Crystal record: MoFe3B4 (Cm)

MoFe3B4 was built from MoMn3B4 (Pm; itself a constructed crystal) by replacing Mn by Fe, then rearranging the Fe and Mo atoms into a pattern of space group Cm.

Method
We optimised the atoms and lattice with plane-wave r2SCAN in VASP, keeping the symmetry. For comparison we relaxed it with PBEsol (VASP) and the machine-learned potential MACE-MPA-0.

Computing times, on virtual CPUs of a shared Intel Xeon server
Method | k-points | One run
r2SCAN (VASP) | 7×7×7 | 8.4 min on 16 CPUs
PBEsol (VASP) | 7×7×7 | 6.6 min on 16 CPUs
MACE-MPA-0 | n/a | under 1 s on 1 CPU
One run is the wall time to compute the 16-atom cell from scratch, at fixed geometry with those k-points, plus any analysis of its bands, orbitals and charges, which differs between methods.

r2SCAN tends to overstate a metal's moments. The spins were started parallel, and another order may lie lower.

Structure
data_MoFe3B4
_symmetry_space_group_name_H-M 'Cm'
_symmetry_Int_Tables_number 8
_cell_length_a 8.452
_cell_length_b 5.962
_cell_length_c 7.054
_cell_angle_alpha 90
_cell_angle_beta 126.73
_cell_angle_gamma 90
loop_
_atom_site_label
_atom_site_fract_x
_atom_site_fract_y
_atom_site_fract_z
B1 0.0566 0.2434 0.1414
B2 0.4586 0.2503 0.6411
B3 0.4811 0 0.2124
B4 0.9817 0 0.206
B5 0.1033 0 0.7107
B6 0.601 0 0.706
Fe1 0.126 0.2548 0.4966
Fe2 0.9216 0 0.8487
Mo1 0.4245 0 0.8515
Mo2 0.802 0 0.3503
Fe3 0.3023 0 0.3543
Fe4 0.2434 0.2474 0.9954

Properties
Method | Formation energy (eV/atom) | Spin moment per atom (μB) | Volume per atom (Å³) | Bulk modulus (GPa)
r2SCAN | −0.259 | 0.87 | 8.90 | n/a
PBEsol | −0.381 | 0.52 | 8.50 | n/a
MACE-MPA-0 | −0.331 | n/a | 8.58 | 235

It has no band gap in r2SCAN, and the states at the Fermi level are mainly Fe d.

Stability
At 0 K, MACE-MPA-0 finds no imaginary vibration in a supercell of 64 atoms. In r2SCAN another ordering, of space group Pm, lies 31 meV/atom lower.